Relaxed surfaces of Mg5ScZn14O21H20F19 (P1)

Miller indices refer to the conventional cell with roughly a = 8.0 Å, b = 9.2 Å, c = 10.4 Å, alpha = 80.7°, beta = 108.1°, gamma = 98.9°. A slab's termination, or an adsorbate's site, needn't be the most stable one. Unless it was free, the lattice is the bulk crystal's, which may come from another functional.

A (11-1) slab (38 F, 40 H, 10 Mg, 42 O, 2 Sc and 28 Zn atoms), relaxed in r2SCAN with the first 77 atoms held:
160
Lattice="11.0366 0 0 3.1205 12.6869 0 0 0 24.2913" pbc="T T F"
F 11.06 8.295 10.032
F 7.324 10.89 10.012
F 3.864 5.712 10.053
O 12.806 10.765 10.121
O 6.005 0.64 10.157
O 2.193 3.197 10.18
O 9.434 5.717 10.188
O 5.642 8.216 10.163
Zn 12.961 8.827 10.741
H 12.164 11.167 10.741
Sc 3.716 11.406 10.699
H 5.363 1.048 10.769
Zn 2.426 1.319 10.784
H 1.544 3.595 10.788
Zn 9.574 3.792 10.751
H 8.771 6.128 10.777
Zn 5.836 6.314 10.768
H 4.979 8.589 10.769
Zn 9.271 11.405 10.755
H 10.207 1.475 10.933
Mg 4.009 3.891 10.93
Zn 7.353 8.974 10.936
H 9.81 9.075 10.947
Zn 7.728 1.355 10.966
H 6.504 4.047 10.985
Zn 11.172 6.412 10.971
H 2.592 6.521 10.958
H 6.21 11.712 10.989
O 9.593 1.936 11.53
O 5.866 4.5 11.565
O 1.993 6.992 11.568
O 9.213 9.557 11.552
O 5.545 12.148 11.564
F 4.212 1.98 11.688
F 11.388 4.439 11.73
F 7.62 7.012 11.704
F 3.801 9.578 11.687
F 11.073 12.044 11.668
F 1.392 1.968 12.594
F 8.552 4.416 12.609
F 4.771 6.98 12.609
F 12.086 9.517 12.561
F 8.309 12.163 12.626
O 6.902 1.938 12.7
O 3.102 4.469 12.671
O 10.296 7.049 12.741
O 6.499 9.597 12.729
O 13.786 12.128 12.675
H 3.786 4.023 13.236
Zn 10.481 1.37 13.313
H 7.552 1.522 13.293
Mg 2.964 6.393 13.322
H 10.968 6.674 13.342
Zn 10.143 8.994 13.316
H 7.169 9.191 13.313
H 3.413 11.745 13.282
Mg 1.307 3.833 13.422
Mg 6.687 3.872 13.386
Zn 6.411 11.523 13.371
H 2.606 1.136 13.524
Mg 5.096 1.369 13.484
H 9.828 3.669 13.51
H 6.116 6.274 13.518
Zn 8.568 6.339 13.511
H 2.316 8.774 13.497
H 9.598 11.358 13.493
Zn 12.067 11.417 13.499
Zn 4.779 8.885 13.556
O 3.233 0.69 14.124
O 10.48 3.23 14.088
O 6.729 5.821 14.126
O 2.926 8.312 14.101
O 10.201 10.858 14.077
O 4.95 3.242 14.229
F 12.247 5.747 14.17
F 4.574 10.882 14.25
F 8.724 0.699 14.263
H 13.705 12.065 6.549
H 6.647 9.404 6.604
H 6.788 1.923 6.708
H 3.081 4.423 6.801
H 10.345 6.984 6.78
O 13.153 12.445 7.231
O 6.164 2.335 7.308
O 2.413 4.862 7.331
O 9.659 7.413 7.297
O 6.069 9.799 7.254
F 1.201 1.913 7.591
F 8.517 4.472 7.555
F 4.719 7.077 7.627
F 11.936 9.614 7.572
F 8.078 12.073 7.583
Mg 10.532 1.28 8.333
H 9.764 3.727 8.339
Zn 6.711 3.864 8.326
H 5.98 6.261 8.314
H 13.163 8.742 8.34
Zn 10.13 8.959 8.322
H 9.318 11.296 8.325
H 2.518 1.199 8.363
Zn 8.55 6.318 8.449
Zn 2.934 6.396 8.36
Mg 4.771 8.915 8.423
Mg 6.357 11.385 8.354
Mg 11.96 11.41 8.38
Zn 5.051 1.235 8.454
Zn 1.275 3.782 8.478
O 3.167 0.735 8.935
O 10.404 3.244 8.91
O 6.634 5.773 8.869
O 2.783 8.289 8.914
O 10.023 10.864 8.864
F 8.766 0.626 9.198
O 4.608 10.786 9.183
F 4.897 3.234 9.291
F 12.109 5.758 9.269
F 8.339 8.287 9.27
F 0.377 0.695 10.019
F 7.668 3.236 10.02
F 8.348 8.36 14.243
F 0.386 0.727 15.045
F 7.7 3.301 15.022
F 11.143 8.33 15.012
F 3.803 5.791 15.08
F 7.344 10.82 15.088
O 2.101 3.225 15.32
O 5.978 0.701 15.389
O 9.444 5.8 15.381
O 5.632 8.364 15.408
O 12.872 10.86 15.381
Zn 2.289 1.271 15.787
Zn 9.629 3.805 15.807
Sc 4.109 3.853 15.765
Zn 5.962 6.46 15.847
Zn 13.082 8.891 15.809
Zn 9.382 11.448 15.839
Zn 7.782 1.379 15.93
H 1.432 3.652 15.907
Zn 11.271 6.406 15.895
Mg 7.544 9.013 15.897
Zn 3.638 11.489 15.949
H 5.307 1.098 15.977
H 8.807 6.263 15.97
H 4.941 8.768 15.983
H 12.207 11.31 15.957
F 11.354 4.523 16.693
F 7.646 7.224 16.717
F 3.742 9.605 16.739
F 11.076 12.181 16.73
F 4.053 2.075 16.77
O 8.99 2.422 17.005
O 5.393 4.998 16.962
O 12.491 7.442 16.951
O 8.819 10.028 16.982
O 4.863 12.551 16.992
H 9.634 1.94 17.529
H 2.109 6.988 17.486
H 5.532 12.098 17.508
H 6.062 4.683 17.573
H 9.475 9.693 17.593

A (001) slab (38 F, 40 H, 10 Mg, 42 O, 2 Sc and 28 Zn atoms), relaxed in r2SCAN with the first 101 atoms held:
160
Lattice="8.0274 0 0 -1.4079 9.0372 0 0 0 35.6836" pbc="T T F"
H 5.372 0.129 11.846
Sc -0.63 5.505 11.878
H 3.583 5.816 12.04
F -1.127 7.522 11.97
O 5.377 2.84 12.083
Zn 1.455 0.347 12.266
O 2.587 2.025 12.524
O 3.954 6.613 12.464
H 5.75 3.619 12.572
Zn 1.876 3.84 12.909
F 7.663 1.124 13.048
O 1.19 5.731 13.012
Zn 2.319 7.489 13.217
O 6.393 4.983 13.397
F 4.834 0.263 13.514
H 6.198 7.772 13.598
Mg 4.295 2.208 13.702
H 0.834 5.743 13.926
F 3.649 4.146 14.007
O 0.722 8.495 13.971
H 0.35 2.397 14.05
Mg 4.788 5.888 14.23
H 2.534 0.219 14.43
O 0.715 3.202 14.46
O 5.863 7.717 14.51
Zn 6.529 0.508 14.866
O 5.895 2.383 14.98
Mg 7.012 4.146 15.14
F 3.077 6.727 15.064
F 3.151 1.612 15.29
F 0.174 5.823 15.484
H 2.971 4.35 15.6
Zn -0.445 7.857 15.571
F 0.318 0.809 15.94
H 5.515 2.401 15.877
O 5.438 5.143 16.026
H 3.677 8.038 16.055
Zn 1.453 2.61 16.231
O 2.602 4.314 16.502
H 5.833 5.915 16.466
O 3.992 8.862 16.475
Zn 1.821 6.148 16.822
O 1.128 8.037 16.865
F -0.352 3.43 16.992
Zn 3.704 0.69 17.131
F 6.436 7.296 17.316
H 7.694 0.971 17.526
F 4.865 2.471 17.492
Zn 4.321 4.51 17.569
H 0.694 8.056 17.741
O 2.167 1.762 17.92
H 0.3 4.72 17.944
F 3.594 6.478 17.936
Zn 4.793 8.268 18.246
O 7.345 0.955 18.439
H 2.602 2.511 18.368
O 0.672 5.5 18.398
Zn 6.538 2.767 18.768
O 5.861 4.659 18.888
F 4.402 0.013 19.048
Zn 7.022 6.359 19.11
F 3.095 3.887 19.392
F 0.159 8.16 19.387
Zn 1.015 1.151 19.534
H 2.919 6.629 19.466
H 5.455 4.67 19.772
F 0.335 3.137 19.864
O 5.468 7.381 19.949
H 5.075 1.322 19.977
Mg 1.442 4.814 20.191
O 5.431 2.131 20.388
O 2.548 6.584 20.37
H 5.899 8.14 20.389
Zn 1.776 8.445 20.692
O 2.572 1.322 20.834
F -0.235 5.651 21
Mg 3.73 3.036 21.149
F 7.879 0.509 21.238
F 4.877 4.758 21.389
H -0.283 3.264 21.485
H 2.145 1.329 21.711
Sc 4.17 6.706 21.743
F 3.672 8.722 21.835
O 2.15 4.04 21.949
H 0.356 7.016 21.905
Zn 6.254 1.547 22.132
O 0.726 7.813 22.329
O 7.386 3.225 22.39
H 2.523 4.819 22.438
Zn 6.676 5.04 22.775
F 4.435 2.324 22.913
O 5.989 6.931 22.878
Zn -0.909 8.689 23.083
O 3.165 6.184 23.262
F 1.606 1.464 23.38
H 2.97 8.972 23.464
Mg 1.067 3.408 23.567
O 6.93 0.658 23.836
H 5.634 6.944 23.792
H 5.15 3.597 23.916
F 0.421 5.346 23.872
F 1.078 6.191 7.5
H 2.945 0.009 7.575
H 4.095 4.544 7.769
O 2.628 0.028 8.485
O 0.923 3.265 8.485
O 3.704 4.274 8.6
H -0.009 3.231 8.763
Zn 0.26 7.328 8.789
Zn 1.935 4.921 8.86
F 6.474 7.782 9.127
Zn 1.753 1.745 9.157
F 3.426 7.229 9.39
H 6.081 5.544 9.518
F 6.309 2.745 9.572
Zn 2.808 9.026 9.837
F 3.578 1.917 10.015
H 0.244 0.109 10.081
O 0.82 6.024 10.154
Mg 4.666 3.657 10.276
O 5.791 5.447 10.432
O 0.617 0.905 10.51
H 1.495 6.497 10.662
Zn 4.958 7.248 10.769
O 5.822 0.145 10.975
F 3.022 4.408 11.184
Mg 6.967 1.92 11.261
F 1.637 8.353 11.339
H 2.987 2.12 11.648
F 0.094 3.572 11.553
Mg 1.562 7.096 24.083
H 7.343 1.437 24.269
O 5.519 4.395 24.327
O 2.63 8.898 24.38
Zn 3.194 1.643 24.873
O 2.637 3.579 24.904
F -0.166 7.888 24.897
Mg 3.815 5.338 25.013
F -0.109 2.809 25.096
Zn 5.781 0.086 25.343
H -0.595 5.4 25.336
F 4.925 7.079 25.307
F 5.04 1.919 25.796
H 2.381 3.639 25.839
O 2.231 6.409 25.912
Zn 5.97 3.727 26.266
O 7.172 5.473 26.271
H 2.68 7.095 26.412
O 2.09 1.209 26.494
Zn 6.686 7.387 26.487
O 7.159 0.028 26.787
H 2.087 0.292 26.787
F 4.407 4.755 26.794
Zn 0.512 2.129 26.912
Zn 0.916 5.658 27.121
F 1.428 3.903 27.564
H 6.818 0.28 27.652
O 6.904 2.713 27.703
F 0.179 7.336 27.838
H 7.078 3.27 28.466

A (10-1) slab (38 F, 40 H, 10 Mg, 42 O, 2 Sc and 28 Zn atoms), relaxed in r2SCAN with the first 85 atoms held:
160
Lattice="9.1462 0 0 0.4471 11.0275 0 0 0 30.7325" pbc="T T F"
O 8.374 9.578 11.638
O 3.493 1.319 11.746
F 8.214 4.17 11.761
H 6.278 1.605 11.868
Zn 6.388 9.59 11.979
Zn 6.149 3.987 12.222
H 6.17 6.445 12.287
F 8.63 1.302 12.494
F 4.044 4.043 12.528
O 4.43 9.514 12.548
O 8.871 6.822 12.642
Mg 0.743 10.488 12.756
H 0.632 2.602 12.852
Zn 0.673 5.054 12.883
H 0.398 7.467 12.93
O 1.371 3.185 13.103
O 6.085 5.851 13.059
F 1.681 8.695 13.098
F 5.923 0.441 13.182
H 4.418 8.872 13.287
Sc 3.854 0.44 13.385
Zn 4.112 5.989 13.431
H 3.864 2.935 13.797
F 1.821 0.301 13.9
F 6.799 8.698 13.873
O 2.179 5.922 14.011
O 6.6 3.114 14.057
Zn 7.575 6.722 14.206
H 7.988 9.917 14.233
Zn 7.582 1.353 14.344
H 7.29 3.756 14.314
O 3.797 2.273 14.518
F 4.165 7.79 14.546
O 8.733 10.497 14.476
F 8.572 4.894 14.667
H 2.158 5.28 14.746
Zn 1.823 2.354 14.91
Zn 2.109 7.649 15.082
H 2.092 10.131 15.121
F 9.156 7.679 15.316
F 4.491 5.01 15.406
O 4.768 10.481 15.428
O 9.066 2.198 15.46
H 5.005 0.09 15.717
Zn 5.36 3.076 15.666
H 5.693 6.252 15.675
Zn 5.749 8.721 15.713
O 6.459 6.824 15.879
O 2.018 9.519 15.874
F 6.307 1.199 16.036
F 1.852 4.14 16.029
H 9.05 1.549 16.187
Zn 9.191 9.58 16.266
Mg 8.984 4.019 16.47
H 8.987 6.516 16.602
F 2.254 1.301 16.774
F 6.98 3.955 16.762
O 2.562 6.804 16.845
O 7.277 9.517 16.876
Zn 3.519 10.347 17.036
H 3.513 2.466 17.08
H 3.264 7.426 17.104
Mg 3.398 4.962 17.177
O 4.243 3.064 17.328
O 8.91 5.88 17.337
F 8.829 0.364 17.44
F 4.535 8.547 17.448
H 7.239 8.855 17.595
Zn 6.96 5.93 17.691
Zn 6.762 0.232 17.914
H 6.764 2.691 17.965
F 4.673 0.204 18.189
O 0.296 3.092 18.237
F 0.525 8.538 18.156
O 5.04 5.813 18.254
Mg 1.17 1.261 18.503
H 1.008 3.748 18.455
Mg 1.335 6.639 18.495
H 1.699 9.767 18.485
O 6.691 2.094 18.733
O 2.412 10.391 18.718
O 2.257 4.863 18.842
F 6.978 7.714 18.857
H 5.043 5.149 18.964
Zn 4.705 2.106 19.075
F 5.164 4.302 7.352
H 3.304 6.856 8.018
F 1.563 4.228 8.176
Zn 3.502 4.292 8.195
H 7.011 2.751 8.281
F 5.907 1.177 8.356
O 6.002 6.815 8.375
H 6.688 7.498 8.427
Zn 6.735 5.076 8.539
O 7.589 3.401 8.711
O 3.177 6.227 8.737
F 3.005 0.756 8.897
F 7.888 8.83 8.853
Zn 7.19 10.583 8.892
Zn 1.334 5.959 9.336
F 8.521 0.343 9.362
H 1.065 3.067 9.405
Mg 1.28 0.608 9.585
O 8.58 6.018 9.678
O 3.857 3.278 9.808
F 3.983 8.796 9.761
Zn 4.825 6.954 9.943
Mg 4.586 1.37 9.961
H 5.107 9.893 9.999
H 4.586 3.835 10.141
O 0.943 2.471 10.173
F 1.338 7.853 10.338
O 5.828 10.508 10.287
Zn 8.112 2.561 10.431
F 5.727 5.009 10.429
H 8.451 5.347 10.375
Zn 8.462 7.726 10.746
H 8.539 10.151 10.873
O 6.278 2.247 11.136
F 1.818 4.987 11.079
F 6.426 7.692 11.138
O 2.012 10.58 11.19
H 2.314 0.165 11.446
Mg 2.587 3.093 11.413
H 3.002 6.204 11.385
Mg 2.842 8.721 11.365
O 3.685 6.851 11.63
H 4.717 9.895 19.329
Zn 4.982 7.428 19.431
F 7.463 4.864 19.545
F 2.836 7.474 19.625
O 2.764 1.991 19.736
O 7.802 10.399 19.692
H 8.03 0.053 19.943
Mg 8.206 2.95 19.924
H 8.499 6.185 19.858
F 9.136 1.181 20.129
Zn 8.609 8.611 20.136
O 9.239 6.737 20.179
O 4.696 9.367 20.155
F 4.607 3.921 20.329
H 2.876 1.341 20.44
Sc 2.581 4.024 20.45
Zn 2.74 9.307 20.354
Zn 6.284 10.3 20.936
F 5.072 1.004 21.012
F 0.608 3.779 20.996
O 5.45 6.553 21.195
O 1.094 9.236 21.256
Zn 6.494 4.956 21.415
H 6.276 2.519 21.564
O 7.02 3.132 21.574
H 5.965 7.236 21.655
F 7.165 8.801 21.724
H 0.867 10.072 21.675
Zn 0.508 5.791 21.851
O 2.375 5.423 22.005
H 3.012 6.146 22.02
O 7.987 5.61 22.691
H 8.026 4.885 23.323

A (110) slab (38 F, 40 H, 10 Mg, 42 O, 2 Sc and 28 Zn atoms), relaxed in r2SCAN with the first 67 atoms held:
160
Lattice="10.4493 0 0 -3.9525 12.4528 0 0 0 27.5725" pbc="T T F"
F 4.69 0.506 11.425
O 1.931 0.523 11.622
Zn 6.611 6.815 11.591
O 9.816 1.958 11.815
H 1.503 6.678 11.83
H 0.939 9.846 11.886
H 8.858 1.868 11.959
Zn 3.288 1.992 11.988
F 7.075 2.015 12.038
O 4.585 3.558 12.05
F -0.654 5.098 12.196
Mg 6.425 9.773 12.189
F 1.79 3.466 12.291
Zn 3.196 5.037 12.269
H 8.112 5.121 12.378
O 7.137 5.09 12.487
F 4.661 6.599 12.549
Zn 0.141 0.315 12.664
O 1.907 6.522 12.706
H 4.954 3.451 12.949
O -0.615 8.044 12.919
H 5.51 0.326 12.95
Mg 3.283 8.04 12.989
H -1.577 7.993 13.074
Zn -0.147 3.313 13.238
F 7.135 8.103 13.175
O 4.635 9.567 13.161
F 1.911 9.53 13.348
F -0.592 11.103 13.288
Mg 3.276 11.061 13.415
H -2.326 11.097 13.461
F 8.595 0.093 13.632
O -3.292 11.091 13.586
Zn 0.138 6.361 13.741
O 5.881 0.127 13.83
O 3.315 1.615 14.032
H 5.071 9.422 14.041
H 5.49 6.319 14.055
H 2.347 1.561 14.157
Zn 7.206 1.595 14.215
F 0.63 1.628 14.271
O 8.504 3.164 14.275
F 3.304 4.646 14.393
Zn -0.117 9.362 14.384
F 5.741 3.114 14.463
H 1.573 4.578 14.459
Zn 7.185 4.684 14.546
O 0.61 4.614 14.622
F -1.843 6.263 14.774
Zn 0.13 12.385 14.821
O 5.867 6.141 14.937
O 3.314 7.603 15.036
H 8.901 3.043 15.16
H 2.35 7.545 15.199
Mg 7.193 7.72 15.232
H 5.515 12.44 15.169
F 0.68 7.636 15.344
O -1.846 9.201 15.39
Zn 3.847 2.928 15.485
F 3.347 10.703 15.466
O 5.808 9.153 15.57
Mg -3.283 10.661 15.634
H 1.632 10.661 15.577
O 0.67 10.671 15.726
F -1.822 12.146 15.831
Zn 4.07 5.908 15.884
O 5.881 12.249 16.051
H 1.886 8.917 7.719
F 2.239 5.422 7.816
H 5.117 6.625 8.25
O 4.577 7.421 8.193
H 7.889 1.014 8.375
O 6.77 10.344 8.506
O 1.786 8.626 8.629
Zn 5.511 8.924 8.826
Zn 2.761 7.029 8.999
F 4.175 10.39 8.956
F 1.615 11.709 9.006
H -2.923 10.257 9.099
O 8.344 0.849 9.209
Zn 2.386 4.105 9.171
Zn 5.718 11.843 9.163
F 0.494 0.952 9.366
H 4.883 2.219 9.47
O 5.852 2.263 9.533
H 7.967 7.256 9.581
Mg 9.63 2.364 9.819
F 3.151 2.494 9.848
O 0.591 3.857 9.892
Zn 2.294 10.067 9.882
O 8.347 3.858 10.019
F 5.877 5.459 10.071
Zn 6.445 0.529 10.226
H 4.23 5.502 10.168
Mg -0.807 5.308 10.26
O 3.255 5.532 10.273
F 0.541 6.764 10.332
O -2.044 7.024 10.407
H 1.553 0.756 10.741
H 0.927 3.652 10.785
Sc 6.602 3.672 10.8
O 5.815 8.435 10.769
Zn -0.63 8.343 10.917
H 4.854 8.339 10.948
F 3.14 8.433 11.018
O 0.502 9.942 11.012
F -2.192 9.952 11.099
H 4.034 11.331 11.171
F 5.853 11.425 11.174
O 3.085 11.408 11.35
Zn -0.726 11.472 11.317
O 7.33 1.228 16.243
H -1.483 9.103 16.283
H 6.372 1.169 16.372
Sc 4.165 9.01 16.449
Zn 0.723 1.197 16.484
F 4.592 1.206 16.474
H -1.03 5.986 16.522
O 2.016 2.796 16.615
H 5.622 4.215 16.553
Zn 0.695 4.321 16.6
F -0.704 2.794 16.687
F 7.294 4.198 16.655
O 4.667 4.198 16.789
F 2.201 5.749 17.002
Zn 4.203 12.12 17.217
O -0.456 5.797 17.288
Zn 0.823 7.26 17.335
O 7.296 7.226 17.45
F 4.574 7.286 17.446
H -0.941 11.988 17.368
H 2.379 2.683 17.513
H 6.322 7.194 17.554
F -3.066 10.29 17.602
Mg 8.008 2.618 17.684
O 2.014 8.787 17.709
Zn 0.758 10.372 17.708
F -0.598 8.806 17.855
O 4.466 10.36 18.013
F 2.049 11.855 18.209
H 5.397 10.324 18.267
O -0.559 11.814 18.256
Mg 4.758 0.905 18.382
O 0.842 0.783 18.477
H 2.521 8.732 18.529
F 8.672 1.01 18.619
Zn 7.879 5.644 18.606
H -0.092 0.9 18.741
Mg 4.973 3.831 18.701
Zn -2.432 8.554 18.744
O 6.194 2.27 18.769
F 3.625 2.456 18.909
Zn -2.424 11.594 19.028
O 8.471 3.912 19.123
F 5.946 5.29 19.274
H 6.734 2.175 19.561
H -1.145 3.928 19.593
F -1.875 7.038 19.842
O -2.549 10.005 20.049
H -2.194 9.854 20.925
